Relaxed point defects in La2MgTiO6 (P21/c)

Each is one defect in a periodic cell, named by the atoms that it adds and removes. Nearby atoms may have rearranged, and its site needn't be the most stable one. Unless it was free, the lattice is the bulk crystal's, which may come from another functional.

La in place of one O atom (La17Mg8O47Ti8, charge +3), loosely relaxed in r2SCAN:
80
Lattice="-11.1167 0 -0.0056 -5.5507 5.5883 7.862 5.5507 5.5883 -7.862" pbc="T T T"
La -6.107 4.654 -6.014
La -2.717 5.451 -5.893
La 2.266 5.636 -5.823
O -0.297 5.782 -5.847
O -4.535 4.076 -4.423
O -4.126 6.803 -4.334
O 1.122 4.074 -4.249
O 1.448 6.85 -4.055
Mg 2.806 2.842 -3.981
Mg -2.823 2.818 -3.95
Ti -0.099 5.637 -3.868
Mg -8.365 8.414 -3.885
Mg -2.804 8.37 -3.9
O -1.599 4.439 -3.687
O -7.104 4.572 -3.666
Ti -5.589 5.898 -3.597
O -1.266 7.121 -3.596
O -6.757 7.269 -3.358
La -0.028 2.997 -2.057
O -8.75 2.659 -1.96
O -3.226 2.742 -1.954
La -5.596 2.97 -2.017
O 0.318 5.472 -2.01
La -0.063 8.551 -1.986
O -5.033 5.432 -1.888
La -8.389 5.787 -1.905
La -2.676 5.753 -1.872
O -3.13 8.299 -1.857
O -8.823 8.357 -1.861
La -5.516 8.624 -1.782
O -1.231 1.609 -0.388
O -1.512 10.027 -0.357
O -6.851 1.598 -0.342
O -7.165 4.317 -0.316
O -1.61 4.311 -0.308
O -6.79 7.241 -0.283
O -1.197 7.176 -0.245
O -7.177 9.96 -0.249
Ti -8.352 2.783 -0.052
Mg 0.001 5.465 -0.052
Mg -5.597 0.054 -0.015
Ti -2.792 2.794 -0.011
Mg -5.547 5.6 0.022
Ti -8.335 8.416 -0.003
Ti -2.74 8.394 0.054
O -4.013 1.289 0.206
O -9.876 3.916 0.2
O -9.426 6.677 0.248
O -4.272 4.006 0.35
O -4.294 9.591 0.343
O -9.582 1.199 0.427
O -3.914 6.894 0.37
O -9.955 9.565 0.376
La -5.582 2.75 1.929
La -11.079 2.752 1.943
O -2.391 2.753 1.911
O -7.96 2.881 1.907
La -10.809 7.59 1.9
O -7.99 8.444 1.921
O -2.213 8.592 1.915
La -8.281 5.311 1.971
O -11.477 5.379 1.999
La -2.814 5.37 1.967
O -5.974 5.653 1.972
La -5.562 8.198 1.971
O -4.35 4.066 3.485
O -4.018 6.819 3.5
O -9.934 3.985 3.731
O -9.515 6.654 3.664
Ti -5.515 5.605 3.862
Ti -11.099 5.465 4.01
O -12.652 4.392 4.237
O -7.049 4.408 4.21
O -12.227 7.113 4.164
O -6.7 7.145 4.229
O -4.947 5.439 5.672
La -13.739 5.781 5.827
La -8.316 5.793 5.846
O -10.744 5.498 5.877
Mg -5.428 5.795 7.403

La in place of one O atom (La17Mg8O47Ti8, charge +5), relaxed in r2SCAN:
80
Lattice="-11.1167 0 -0.0056 -5.5507 5.5883 7.862 5.5507 5.5883 -7.862" pbc="T T T"
La 2.468 5.666 -5.903
O -6.111 5.987 -5.876
O -0.281 5.785 -5.848
La -2.658 5.33 -5.676
O -4.502 4.042 -4.339
O 1.194 4.107 -4.252
O -4.03 6.772 -4.292
O 1.509 6.883 -4.115
Ti -5.573 5.64 -3.908
Ti 0.017 5.711 -3.92
O -1.563 4.462 -3.747
O -1.191 7.149 -3.646
O -6.743 7.204 -3.551
O -7.081 4.464 -3.494
La -0.05 3.145 -2.191
La -5.541 3.04 -2.05
O -3.212 2.855 -1.997
O 0.381 5.516 -2.022
O -5.097 5.626 -2.033
La -8.304 5.953 -2.033
La -0.075 8.601 -1.971
O -8.878 2.379 -1.862
La -2.716 5.785 -1.942
O -3.079 8.278 -1.898
O -8.762 8.472 -1.882
La -5.45 8.47 -1.918
O -1.326 1.681 -0.568
O -1.555 10.03 -0.501
O -6.883 1.636 -0.351
O -7.22 4.454 -0.395
O -1.654 4.405 -0.285
O -6.773 7.324 -0.304
La -10.555 0.722 -0.177
O -1.187 7.23 -0.189
Ti -2.835 2.871 -0.082
Ti -8.198 2.962 -0.118
O -7.316 10.064 -0.147
Mg -5.605 0.044 -0.002
Mg -11.08 5.502 -0.046
Mg -5.53 5.666 -0.043
Ti -8.303 8.445 -0.004
Ti -2.754 8.404 0.005
O -4.008 1.308 0.153
O -10.058 3.435 0.183
O -4.352 4.032 0.228
O -9.408 6.711 0.26
O -3.915 6.922 0.342
O -4.283 9.597 0.308
O -10.02 9.58 0.46
Mg -11.814 9.904 1.162
O -7.974 2.873 1.805
La -5.523 2.747 1.929
O -2.483 2.79 1.853
La -2.769 5.422 1.898
O -5.947 5.679 1.933
La -5.517 8.246 1.95
O -8.005 8.408 1.938
O -2.084 8.78 1.865
O -11.32 5.439 1.987
La -8.227 5.411 2.014
La -10.783 7.727 2.036
La -11.245 2.883 2.237
O -3.977 6.854 3.434
O -4.293 4.129 3.47
O -9.481 6.69 3.722
O -9.828 4.03 3.777
Ti -5.468 5.63 3.83
Mg -13.812 8.453 3.823
Mg -8.29 2.776 3.897
Mg -2.805 2.856 3.936
Mg -8.31 8.373 3.934
O -12.549 4.326 4.043
Ti -11.001 5.499 4.01
O -12.208 7.101 4.121
O -6.996 4.418 4.152
O -6.674 7.149 4.189
O -4.941 5.447 5.702
La -13.588 5.69 5.666
O -10.846 5.437 5.873
La -8.293 5.778 5.852

La in place of one O atom (La17Mg8O47Ti8, charge -1), loosely relaxed in r2SCAN:
80
Lattice="-11.1167 0 -0.0056 -5.5507 5.5883 7.862 5.5507 5.5883 -7.862" pbc="T T T"
La -6.39 4.476 -5.923
La 2.263 5.732 -5.93
O -0.342 5.875 -5.853
La -2.929 5.416 -5.837
O -4.509 3.97 -4.368
O 1.107 4.05 -4.322
O 1.493 6.84 -4.054
Mg -2.813 2.81 -3.95
O -3.869 6.756 -4.033
Ti -0.087 5.654 -3.9
Mg -2.758 8.403 -3.889
Ti -5.56 5.826 -3.834
O -1.598 4.478 -3.692
O -7.16 4.471 -3.562
O -1.151 7.201 -3.575
O -6.717 7.281 -3.487
La -0.029 3.004 -2.081
O -8.764 2.704 -1.971
O -3.201 2.768 -1.975
La -5.594 3.066 -2.025
O 0.392 5.424 -2.041
La -8.318 5.824 -1.954
O -5.082 5.482 -1.938
La -2.752 5.909 -1.898
O -8.823 8.399 -1.873
O -3.053 8.409 -1.856
La -0.085 8.613 -1.939
La -5.393 8.491 -1.817
O -6.775 1.664 -0.401
O -1.192 1.718 -0.409
O -1.525 10.138 -0.417
Mg 0.096 0.208 -0.283
O -7.17 4.366 -0.297
O -1.644 4.388 -0.323
O -6.798 7.248 -0.316
O -1.129 7.196 -0.31
O -7.199 9.979 -0.225
Ti -8.358 2.781 -0.073
Ti -2.778 2.867 -0.064
Mg 0.011 5.486 -0.084
Mg -5.622 0.047 -0.024
Mg -5.548 5.619 -0.007
Ti -8.339 8.44 -0.008
O -4.021 1.32 0.111
O -9.403 1.176 0.229
O -9.896 3.904 0.218
O -9.414 6.659 0.235
Ti -2.614 8.496 0.204
O -4.302 4.015 0.32
O -3.98 6.894 0.283
O -9.983 9.522 0.398
O -4.298 9.605 0.416
La -11.125 2.705 1.931
La -5.591 2.761 1.911
O -2.424 2.768 1.879
O -7.95 2.875 1.905
La -2.827 5.504 1.935
La -10.816 7.586 1.939
La -5.552 8.203 1.938
O -7.981 8.399 1.92
La -8.283 5.301 1.951
O -11.487 5.367 2.005
O -5.968 5.676 1.978
O -2.233 7.89 2.044
O -4.389 4.068 3.524
O -4.061 6.81 3.628
O -9.966 3.916 3.678
O -9.485 6.587 3.691
Ti -5.525 5.613 3.897
Mg -13.874 8.387 3.903
Mg -2.797 2.843 3.961
Ti -11.126 5.422 4.028
O -12.713 4.42 4.228
O -7.085 4.447 4.181
O -6.713 7.172 4.223
O -12.191 7.067 4.332
O -5.031 5.489 5.753
O -10.702 5.337 5.895
La -13.773 5.794 5.875
La -8.325 5.793 5.86

La in place of one O atom (La17Mg8O47Ti8, charge +2, atomic moments summing to 0.9 μB), loosely relaxed in r2SCAN:
80
Lattice="-11.1167 0 -0.0056 -5.5507 5.5883 7.862 5.5507 5.5883 -7.862" pbc="T T T"
La -6.089 4.715 -5.904
La -2.71 5.43 -5.912
O -0.297 5.794 -5.859
La 2.299 5.666 -5.849
O -4.151 6.782 -4.456
O -4.502 3.974 -4.338
O 1.13 4.076 -4.268
O 1.436 6.859 -4.054
Mg 2.812 2.843 -3.985
Mg -2.815 2.805 -3.945
Ti -0.086 5.628 -3.88
Mg -8.371 8.417 -3.876
Mg -2.82 8.354 -3.924
O -1.585 4.429 -3.694
O -7.122 4.561 -3.64
Ti -5.582 5.897 -3.622
O -1.281 7.107 -3.609
O -6.81 7.284 -3.284
La -0.02 2.99 -2.054
O -8.749 2.663 -1.969
O -3.205 2.75 -1.951
La -5.582 3.009 -2.04
O 0.319 5.469 -2.016
La -0.093 8.548 -1.996
O -5.008 5.447 -1.87
La -2.672 5.746 -1.867
La -8.376 5.806 -1.908
O -3.129 8.279 -1.867
O -8.858 8.402 -1.848
La -5.522 8.583 -1.797
O -6.84 1.604 -0.354
O -1.226 1.62 -0.404
O -1.519 10.025 -0.352
O -7.162 4.328 -0.324
O -1.601 4.317 -0.287
O -6.798 7.244 -0.268
O -1.191 7.176 -0.266
O -7.182 9.968 -0.241
Ti -8.343 2.783 -0.063
Mg -5.594 0.047 -0.026
Ti -2.79 2.8 -0.021
Mg 0.008 5.487 -0.05
Mg -5.541 5.608 0.022
Ti -8.353 8.418 0.001
Ti -2.724 8.41 0.069
O -4.01 1.286 0.177
O -9.87 3.928 0.193
O -9.428 6.692 0.245
O -4.273 4.009 0.35
O -9.561 1.206 0.378
O -3.911 6.899 0.39
O -9.96 9.592 0.423
O -4.284 9.589 0.351
La -5.579 2.747 1.922
O -2.413 2.74 1.908
La -11.103 2.756 1.905
O -7.949 2.892 1.895
La -10.803 7.625 1.929
O -7.982 8.436 1.925
O -2.172 8.554 1.914
La -8.289 5.313 1.961
O -11.486 5.386 2.003
La -2.809 5.378 1.973
O -5.98 5.655 1.975
La -5.558 8.202 1.964
O -4.358 4.069 3.489
O -4.021 6.821 3.508
O -9.958 3.954 3.712
O -9.499 6.616 3.678
Ti -5.52 5.605 3.866
Ti -11.101 5.453 4.007
O -12.675 4.405 4.231
O -7.059 4.403 4.206
O -12.22 7.109 4.185
O -6.7 7.143 4.23
O -4.969 5.447 5.684
La -13.747 5.781 5.835
O -10.738 5.462 5.873
La -8.32 5.791 5.851
Mg -5.445 5.763 7.435

La in place of one O atom (La17Mg8O47Ti8, charge +4, atomic moments summing to 0.6 μB), loosely relaxed in r2SCAN:
80
Lattice="-11.1167 0 -0.0056 -5.5507 5.5883 7.862 5.5507 5.5883 -7.862" pbc="T T T"
La -6.134 4.744 -6.092
La -2.719 5.465 -5.898
La 2.179 5.615 -5.836
O -0.303 5.775 -5.845
O -4.571 4.111 -4.444
O -4.146 6.777 -4.348
O 1.114 4.071 -4.237
O 1.436 6.844 -4.05
Mg 2.812 2.85 -3.986
Mg -2.815 2.82 -3.943
Ti -0.113 5.641 -3.853
Mg -8.351 8.387 -3.895
Mg -2.802 8.366 -3.9
O -1.609 4.442 -3.677
O -7.084 4.581 -3.686
Ti -5.539 5.798 -3.56
O -1.276 7.117 -3.59
O -6.728 7.206 -3.389
La -0.026 3.008 -2.051
O -8.746 2.665 -1.962
O -3.223 2.746 -1.952
La -5.587 2.902 -1.963
O 0.298 5.492 -1.997
La -0.049 8.54 -1.981
O -5.021 5.495 -1.868
La -8.392 5.779 -1.912
O -8.804 8.338 -1.863
O -3.141 8.292 -1.853
La -2.636 5.749 -1.836
La -5.537 8.605 -1.809
O -1.237 1.581 -0.388
O -1.496 10.016 -0.382
O -6.868 1.58 -0.338
O -7.144 4.303 -0.325
O -1.587 4.293 -0.281
O -6.804 7.232 -0.272
O -7.192 9.951 -0.258
O -1.215 7.18 -0.207
Ti -8.356 2.787 -0.053
Mg -5.617 0.04 -0.024
Ti -2.783 2.777 -0.004
Mg 0.009 5.486 -0.029
Mg -5.544 5.598 0.041
Ti -8.324 8.409 0
Ti -2.761 8.397 0.043
O -4.044 1.302 0.193
O -9.859 3.941 0.202
O -4.255 4.012 0.345
O -9.453 6.717 0.269
O -4.31 9.593 0.337
O -9.603 1.22 0.431
O -3.914 6.907 0.4
O -9.972 9.593 0.387
O -2.372 2.704 1.908
La -11.064 2.775 1.947
La -5.594 2.763 1.934
O -7.97 2.879 1.906
La -10.834 7.634 1.947
O -8.006 8.457 1.924
O -2.191 8.702 1.906
La -8.286 5.321 1.968
O -11.45 5.395 2.007
La -2.813 5.352 1.972
O -5.978 5.647 1.975
La -5.573 8.19 1.985
O -4.333 4.06 3.466
O -4.006 6.817 3.489
O -9.92 3.988 3.736
O -9.515 6.669 3.66
Ti -5.509 5.597 3.856
Ti -11.09 5.461 4.003
O -12.633 4.368 4.221
O -7.037 4.401 4.209
O -12.224 7.117 4.152
O -6.69 7.141 4.232
O -4.916 5.405 5.648
La -13.728 5.777 5.801
La -8.315 5.782 5.833
O -10.756 5.508 5.872
Mg -5.4 5.812 7.353

La in place of one Mg atom (La17Mg7O48Ti8, charge +1), relaxed in r2SCAN:
80
Lattice="-11.1167 0 -0.0056 -5.5507 5.5883 7.862 5.5507 5.5883 -7.862" pbc="T T T"
La -5.567 5.588 -7.86
La 2.561 5.39 -5.857
O -0.327 5.68 -5.852
La -2.702 5.347 -5.785
O -6.249 5.869 -5.696
O -4.419 4.068 -4.306
O -4.065 6.775 -4.303
O 1.158 4.038 -4.208
O 1.523 6.788 -4.184
Mg -8.339 2.795 -3.937
Mg -2.782 2.794 -3.933
Ti -5.588 5.62 -3.908
Ti 0.001 5.619 -3.929
Mg -8.341 8.383 -3.933
Mg -2.783 8.38 -3.933
O -1.206 7.123 -3.687
O -7.104 4.406 -3.561
O -1.534 4.42 -3.641
O -6.743 7.179 -3.473
La -0.037 8.422 -2.064
O -3.277 2.786 -1.961
La -5.623 3.025 -1.976
La -0.013 3.09 -2.035
O -5.145 5.521 -2.006
O 0.386 5.576 -2.016
La -2.788 5.731 -1.959
La -8.291 5.801 -1.964
O -8.763 2.641 -1.906
O -3.23 8.147 -1.93
O -8.778 8.304 -1.878
La -5.568 8.532 -1.917
O -1.293 1.783 -0.539
O -1.817 9.915 -0.521
O -6.733 1.681 -0.307
O -7.184 4.387 -0.336
O -1.663 4.42 -0.321
O -6.768 7.204 -0.288
O -1.195 7.252 -0.266
O -7.204 9.953 -0.269
Mg -5.555 0.001 -0.002
Ti -8.316 2.835 0
Ti -2.816 2.831 -0.034
Mg -11.114 5.585 -0.005
Mg -5.557 5.588 -0.002
Ti -8.299 8.344 0.028
Ti -2.795 8.339 -0.005
O -3.905 1.222 0.268
O -9.922 3.912 0.263
O -4.346 3.973 0.284
O -9.449 6.751 0.318
O -3.932 6.792 0.335
O -4.368 9.502 0.302
O -9.273 1.238 0.483
O -9.824 9.39 0.53
La -5.543 2.644 1.913
O -2.34 2.874 1.877
O -7.887 3.018 1.924
O -2.341 8.541 1.898
La -8.325 5.442 1.957
La -2.823 5.374 1.959
O -11.499 5.591 2.013
O -5.969 5.657 2.001
La -11.094 8.078 2.026
La -5.493 8.154 1.971
O -7.838 8.392 1.957
La -11.086 2.762 2.067
O -4.372 4 3.475
O -9.579 6.755 3.637
O -4.01 6.773 3.554
O -9.908 4.051 3.685
Ti -11.116 5.557 3.93
Ti -5.524 5.558 3.904
O -12.638 4.389 4.184
O -12.271 7.137 4.2
O -7.05 4.4 4.291
O -6.698 7.109 4.299
O -4.873 5.321 5.697
O -10.785 5.498 5.849
La -8.408 5.827 5.777
La -13.681 5.789 5.863

La in place of one Ti atom (La17Mg8O48Ti7, charge -1), relaxed in r2SCAN:
80
Lattice="-11.1167 0 -0.0056 -5.5507 5.5883 7.862 5.5507 5.5883 -7.862" pbc="T T T"
O -6.246 5.846 -6.092
La -2.754 5.354 -5.946
La 2.64 5.392 -5.915
O -0.367 5.688 -5.858
O -4.3 3.787 -4.499
O -3.738 6.823 -4.45
O 1.059 3.963 -4.238
O 1.561 6.726 -4.203
La -5.561 5.587 -3.927
Ti -0.009 5.585 -3.935
O -1.579 4.448 -3.661
O -1.082 7.207 -3.629
O -7.412 4.372 -3.457
O -6.828 7.39 -3.374
La -0.027 2.979 -1.988
O 0.35 5.485 -2.009
O -8.803 2.573 -1.897
O -3.237 2.721 -1.924
La -5.611 2.925 -1.908
La -8.378 5.819 -1.931
La -2.646 5.779 -1.942
O -3.215 8.231 -1.917
O -8.85 8.381 -1.883
La -5.596 8.646 -1.922
La -0.068 8.59 -1.949
O -4.874 5.312 -1.772
O -1.259 1.656 -0.453
O -7.17 4.337 -0.38
O -6.81 7.193 -0.357
O -1.626 9.914 -0.416
O -6.804 1.609 -0.271
O -1.619 4.351 -0.284
O -1.241 7.2 -0.291
O -7.165 9.944 -0.321
Mg -5.555 0.013 -0.004
Ti -8.338 2.796 -0.007
Ti -2.78 2.79 0.003
Mg -5.535 5.561 0.038
Mg -0.007 5.573 0.002
Ti -8.34 8.38 -0.006
Ti -2.784 8.38 -0.004
O -3.943 1.234 0.283
O -9.874 3.979 0.262
O -9.516 6.819 0.308
O -9.868 9.57 0.343
O -4.323 9.561 0.283
O -9.506 1.249 0.36
O -3.938 6.844 0.412
O -4.301 3.926 0.455
La -11.058 2.651 1.9
O -2.321 2.861 1.924
O -7.874 3.022 1.882
La -8.357 5.426 1.949
La -11.086 8.124 1.909
La -5.497 8.169 1.941
O -7.83 8.379 1.871
O -2.355 8.524 1.91
La -5.536 2.604 1.987
La -2.803 5.368 1.982
O -11.515 5.636 2.003
O -5.994 5.678 2.02
O -10.007 3.988 3.646
O -4.422 4.017 3.603
O -9.508 6.658 3.629
O -4.003 6.726 3.605
Mg -8.304 2.827 3.917
Ti -11.116 5.59 3.925
Ti -5.557 5.587 3.929
Mg -8.303 8.341 3.899
Mg -2.813 8.348 3.939
Mg -2.811 2.835 3.959
O -12.723 4.522 4.226
O -12.222 7.195 4.207
O -7.111 4.446 4.254
O -6.693 7.157 4.255
O -5.122 5.495 5.838
O -10.716 5.547 5.851
La -13.878 5.755 5.906
La -8.308 5.806 5.877
Mg -5.58 5.609 7.821

Mg in place of one O atom (La16Mg9O47Ti8, charge +2), loosely relaxed in r2SCAN:
80
Lattice="-11.1167 0 -0.0056 -5.5507 5.5883 7.862 5.5507 5.5883 -7.862" pbc="T T T"
Mg -6.039 4.536 -6.159
La -2.858 5.429 -5.885
La 2.429 5.606 -5.847
O -0.408 5.756 -5.848
O -4.638 4.024 -4.483
O 1.138 4.071 -4.275
O -4.045 6.749 -4.219
O 1.45 6.841 -4.135
Mg -8.274 2.861 -4.004
Mg -2.823 2.809 -3.942
Ti -0.09 5.636 -3.923
Mg -8.365 8.389 -3.902
Mg -2.78 8.37 -3.904
Ti -5.587 5.694 -3.765
O -1.622 4.457 -3.673
O -1.215 7.158 -3.564
O -7.116 4.504 -3.51
O -6.737 7.181 -3.543
La -0.003 3.011 -2.057
O -8.722 2.701 -1.973
O -3.276 2.746 -1.968
La -5.646 2.995 -1.989
O 0.335 5.475 -2.023
O -5.053 5.542 -1.943
La -8.381 5.776 -1.926
La -2.686 5.819 -1.897
O -8.826 8.333 -1.865
La -5.523 8.521 -1.875
La -0.067 8.586 -1.936
O -3.111 8.362 -1.836
O -1.246 1.676 -0.458
O -6.806 1.622 -0.369
O -7.161 4.352 -0.306
O -1.644 4.356 -0.318
O -6.806 7.251 -0.288
O -7.232 9.956 -0.26
O -1.533 10.062 -0.313
O -1.207 7.201 -0.207
Ti -8.35 2.783 -0.056
Ti -2.794 2.808 -0.054
Mg -5.599 0.023 0.003
Mg -0.002 5.49 -0.035
Mg -5.54 5.615 0.018
Ti -8.345 8.409 0.008
Ti -2.706 8.465 0.09
O -3.999 1.285 0.237
O -9.878 3.918 0.218
O -9.487 1.218 0.274
O -4.293 4.012 0.339
O -9.457 6.71 0.291
O -3.896 6.929 0.418
O -10.052 9.538 0.434
O -4.281 9.597 0.401
La -11.089 2.666 1.944
La -5.565 2.693 1.932
O -2.368 2.771 1.89
O -7.947 2.858 1.904
O -8.012 8.442 1.924
O -2.012 8.787 1.931
La -8.285 5.301 1.958
La -2.829 5.343 1.96
O -11.484 5.403 2.019
O -5.971 5.683 1.982
La -10.863 7.659 1.986
La -5.577 8.222 1.979
O -4.355 4.072 3.516
O -3.992 6.822 3.516
O -9.955 3.93 3.7
O -9.513 6.62 3.66
Ti -5.519 5.617 3.877
Ti -11.106 5.42 4.013
O -7.062 4.433 4.203
O -12.226 7.081 4.177
O -6.693 7.175 4.221
O -12.658 4.36 4.273
O -5.019 5.49 5.733
La -13.786 5.804 5.839
O -10.718 5.411 5.884
La -8.31 5.786 5.86
Mg -5.494 5.791 7.545

Mg in place of one O atom (La16Mg9O47Ti8, charge +4), loosely relaxed in r2SCAN:
80
Lattice="-11.1167 0 -0.0056 -5.5507 5.5883 7.862 5.5507 5.5883 -7.862" pbc="T T T"
La 2.295 5.878 -6.085
La -2.767 5.528 -5.937
O -0.299 5.767 -5.887
Mg -6.805 4.113 -5.382
O -4.918 4.468 -5.031
O 1.132 4.039 -4.262
O 1.484 6.82 -4.106
O -3.92 6.755 -4.011
Ti -0.044 5.583 -3.94
Mg 2.702 2.725 -3.829
O -1.656 4.486 -3.76
O -6.632 7.087 -3.82
Ti -5.423 5.715 -3.675
O -1.172 7.161 -3.606
O -7.099 4.386 -3.526
La 0.115 8.482 -2.091
O -3.239 2.84 -2.002
La -0.081 2.919 -1.976
O -5.003 5.353 -1.96
O 0.314 5.427 -2.036
La -8.387 5.695 -1.967
O -8.616 8.22 -2
O -8.87 2.612 -1.874
La -2.576 5.869 -1.909
La -5.428 8.643 -1.946
La -5.656 2.813 -1.832
O -2.917 8.641 -1.784
O -1.419 1.533 -0.379
O -6.687 7.198 -0.386
O -7.04 9.864 -0.407
O -7.047 1.424 -0.334
O -7.121 4.212 -0.28
O -1.561 4.331 -0.286
O -1.105 7.285 -0.313
Ti -2.815 2.916 -0.095
Mg 0.036 5.523 -0.057
Ti -8.179 8.392 -0.134
Ti -8.426 2.734 0.002
Mg -5.508 5.61 -0.01
O -9.78 9.542 0.03
O -4.233 1.482 0.132
O -9.368 6.703 0.168
O -3.864 6.943 0.249
Ti -2.693 8.452 0.152
O -9.848 3.989 0.282
O -4.233 4.109 0.395
O -4.232 9.645 0.384
O -9.752 1.284 0.547
O -1.508 10.102 0.587
La -10.665 7.875 1.625
O -2.432 2.728 1.866
O -7.966 2.817 1.925
O -8.009 8.502 1.852
La -5.604 2.826 1.977
La -11.131 2.869 1.971
La -8.292 5.334 1.957
La -2.799 5.528 1.993
O -11.464 5.561 1.994
O -5.927 5.711 1.974
La -5.542 8.241 1.964
O -2.234 8.124 2.068
O -4.341 4.072 3.636
O -9.575 6.816 3.592
O -9.916 4.024 3.666
O -4.045 6.759 3.678
Mg -13.84 2.785 3.886
Ti -5.552 5.606 3.896
Mg -8.268 8.364 3.887
Mg -8.289 2.831 3.965
Ti -11.114 5.615 3.958
O -7.087 4.44 4.061
O -12.583 4.359 4.206
O -6.72 7.171 4.207
O -12.32 7.04 4.388
O -5.302 5.449 5.833
O -10.607 5.489 5.84
La -13.91 5.648 5.83
La -8.249 5.767 5.798
Mg -11.18 5.615 7.794
Mg -5.54 5.587 7.778

Mg in place of one O atom (La16Mg9O47Ti8, charge +3, atomic moments summing to 0.4 μB), loosely relaxed in r2SCAN:
80
Lattice="-11.1167 0 -0.0056 -5.5507 5.5883 7.862 5.5507 5.5883 -7.862" pbc="T T T"
Mg -6.08 4.483 -6.261
La -2.819 5.433 -5.896
La 2.376 5.587 -5.854
O -0.366 5.756 -5.846
O -4.719 4.134 -4.628
O 1.137 4.069 -4.261
O -4.087 6.76 -4.276
O 1.451 6.832 -4.122
Mg -8.271 2.853 -3.995
Ti -0.093 5.64 -3.912
Mg -8.359 8.378 -3.909
Mg -2.778 8.374 -3.905
O -1.637 4.459 -3.692
Ti -5.57 5.672 -3.711
O -6.734 7.16 -3.573
O -1.227 7.151 -3.563
O -7.108 4.499 -3.498
La 0.003 3.007 -2.058
O -8.73 2.669 -1.955
O -3.28 2.763 -1.976
O -5.04 5.545 -1.953
O 0.312 5.474 -2.018
La -5.654 2.945 -1.941
La -8.395 5.769 -1.924
La -2.646 5.809 -1.882
O -8.815 8.331 -1.87
La -5.529 8.526 -1.878
La -0.059 8.59 -1.934
O -3.091 8.387 -1.823
O -1.246 1.674 -0.452
O -6.838 1.59 -0.344
O -7.152 4.33 -0.316
O -1.637 4.355 -0.307
O -6.807 7.243 -0.293
O -7.224 9.944 -0.257
O -1.204 7.209 -0.198
O -1.526 10.111 -0.245
Ti -2.792 2.805 -0.051
Mg -5.603 0.015 0.002
Ti -8.36 2.782 -0.04
Mg 0.002 5.495 -0.031
Mg -5.541 5.608 0.019
Ti -8.341 8.402 0.002
Ti -2.726 8.443 0.095
O -4.006 1.286 0.222
O -9.867 3.937 0.223
O -4.291 4.013 0.331
O -9.462 6.721 0.283
O -9.551 1.243 0.366
O -3.892 6.929 0.407
O -10.054 9.573 0.403
O -4.289 9.591 0.404
La -5.564 2.707 1.939
O -2.368 2.762 1.886
O -7.941 2.876 1.909
O -8.033 8.44 1.926
O -2.03 8.786 1.938
La -11.081 2.722 1.958
La -8.276 5.315 1.962
La -2.825 5.338 1.964
O -11.471 5.391 2.024
O -5.966 5.679 1.978
La -10.856 7.656 1.987
La -5.582 8.215 1.985
O -4.344 4.07 3.514
O -3.987 6.82 3.507
O -9.937 3.949 3.713
O -9.517 6.644 3.669
Ti -5.51 5.613 3.871
Mg -8.337 8.372 3.925
Ti -11.099 5.431 4.024
O -7.049 4.432 4.208
O -12.224 7.077 4.184
O -6.683 7.173 4.218
O -12.64 4.345 4.27
O -5.002 5.489 5.72
La -13.778 5.778 5.828
O -10.722 5.421 5.891
La -8.305 5.777 5.869
Mg -5.476 5.808 7.504

Mg in place of one La atom (La15Mg9O48Ti8, charge -1), loosely relaxed in r2SCAN:
80
Lattice="-11.1167 0 -0.0056 -5.5507 5.5883 7.862 5.5507 5.5883 -7.862" pbc="T T T"
La -2.833 5.387 -5.924
La 2.739 5.384 -5.893
O -5.977 5.6 -5.853
O -0.484 5.683 -5.851
O 1.507 6.785 -4.375
O 1.15 4.021 -4.337
O -3.966 6.709 -4.269
O -4.488 3.992 -4.178
Mg -8.345 2.84 -3.928
Mg -2.795 2.797 -3.916
Ti -5.626 5.627 -3.901
Ti 0.066 5.58 -3.905
Mg -8.321 8.32 -3.927
Mg -2.776 8.369 -3.936
O -6.576 7.288 -3.775
O -1.505 4.413 -3.555
O -7.255 4.616 -3.487
O -1.135 7.134 -3.547
La -0.05 2.977 -1.96
La -5.62 3.057 -1.969
O 0.659 5.46 -2.041
Mg -8.395 5.584 -1.957
O -5.13 5.59 -2.014
La -2.757 5.798 -1.989
La 0.038 8.533 -1.965
La -5.632 8.557 -1.959
O -8.806 2.652 -1.928
O -3.226 2.674 -1.92
O -8.655 7.97 -1.916
O -3.244 8.292 -1.916
O -7.339 4.495 -0.466
O -1.61 4.354 -0.382
O -1.212 7.206 -0.373
O -1.621 9.935 -0.356
O -7.217 9.958 -0.375
O -1.245 1.617 -0.313
O -6.778 1.696 -0.327
O -6.677 7.314 -0.144
Mg -5.573 0.001 -0.001
Ti -2.792 2.794 -0.016
Ti -8.349 2.859 -0.032
Mg -11.079 5.584 -0.032
Mg -5.6 5.607 -0.019
Ti -8.323 8.289 -0.04
Ti -2.771 8.372 -0.007
Mg 0.004 11.157 -0.013
O -9.876 9.506 0.204
O -9.488 1.233 0.324
O -3.929 1.218 0.326
O -9.92 3.935 0.341
O -4.369 3.947 0.265
O -3.895 6.8 0.343
O -4.31 9.544 0.331
O -9.508 6.825 0.429
O -7.879 2.937 1.888
O -2.366 2.928 1.889
La -11.035 8.201 1.941
O -7.951 8.524 1.94
O -2.298 8.493 1.916
La -11.075 2.569 1.956
La -5.501 2.58 1.968
La -8.365 5.396 1.977
La -2.822 5.394 1.98
O -5.969 5.618 2.019
O -11.575 5.7 2.018
La -5.559 8.188 1.956
O -9.962 4.03 3.583
O -9.569 6.74 3.616
O -4.012 6.749 3.606
O -4.389 3.993 3.667
Ti -11.12 5.587 3.925
Ti -5.552 5.571 3.941
O -7.1 4.409 4.262
O -12.69 4.454 4.261
O -6.718 7.135 4.252
O -12.252 7.205 4.269
O -10.691 5.467 5.846
O -5.115 5.495 5.844
La -8.315 5.747 5.886
La -13.842 5.832 5.898
